Relaxed crystal structures

Zr4CN (C2/m), relaxed in r2SCAN:
{"group": "C2/m", "cell": {"a": 12.158, "b": 3.308, "c": 5.715, "beta": 118.34}, "sites": [["Zr", "4i", 0.1182, 0, 0.7853], ["Zr", "4i", 0.3806, 0, 0.7115], ["C", "2a", 0, 0, 0], ["N", "2d", 0, 0.5, 0.5]]}
